Relaxed structures: BN on WTe2

In the stack, the two sheets are strained by up to about 3% to share a cell.

The stack (B19N19Te18W9), relaxed in r2SCAN+rVV10:
65
Lattice="10.765 0 0 -5.3825 9.3228 0 0 0 21.3201" pbc="T T F"
Te 0 2.072 7.018
Te 3.588 2.072 7.017
Te 7.177 2.072 7.017
Te -1.794 5.179 7.017
Te 1.794 5.18 7.017
Te 5.382 5.179 7.017
Te -3.589 8.287 7.018
Te 0 8.287 7.017
Te 3.588 8.287 7.018
W 0 0 8.802
W 3.588 0 8.8
W 7.177 0 8.8
W -1.794 3.107 8.799
W 1.794 3.108 8.799
W 5.383 3.108 8.8
W -3.588 6.215 8.799
W 0 6.215 8.799
W 3.588 6.215 8.8
Te 0.001 2.073 10.584
Te 3.588 2.072 10.584
Te 7.178 2.072 10.584
Te -1.794 5.179 10.583
Te 1.793 5.18 10.583
Te 5.383 5.179 10.584
Te -3.588 8.286 10.584
Te -0.001 8.286 10.584
Te 3.588 8.287 10.584
N 1.726 0.007 14.322
B 0.31 0.17 14.321
N 8.242 0.497 14.316
B 6.825 0.661 14.32
N 3.993 0.987 14.32
B 2.576 1.151 14.318
N -0.256 1.478 14.327
B 9.092 1.642 14.318
N 6.259 1.969 14.324
B 4.843 2.132 14.319
N 2.01 2.46 14.315
B 0.593 2.623 14.318
N 8.526 2.951 14.316
B 7.109 3.114 14.318
N 4.276 3.441 14.317
B 2.86 3.605 14.319
N 0.027 3.932 14.316
B -1.39 4.096 14.319
N 6.543 4.422 14.319
B 5.126 4.586 14.317
N 2.293 4.913 14.329
B 0.877 5.077 14.318
N -1.956 5.404 14.331
B 7.393 5.567 14.32
N 4.559 5.895 14.321
B 3.143 6.058 14.321
N 0.31 6.385 14.315
B -1.107 6.548 14.319
N -3.939 6.876 14.317
B 5.409 7.039 14.317
N 2.576 7.366 14.319
B 1.16 7.53 14.318
N -1.673 7.857 14.316
B -3.09 8.021 14.317
N 4.843 8.348 14.319
B 3.426 8.511 14.316
N 0.593 8.839 14.325
B -0.823 9.002 14.319
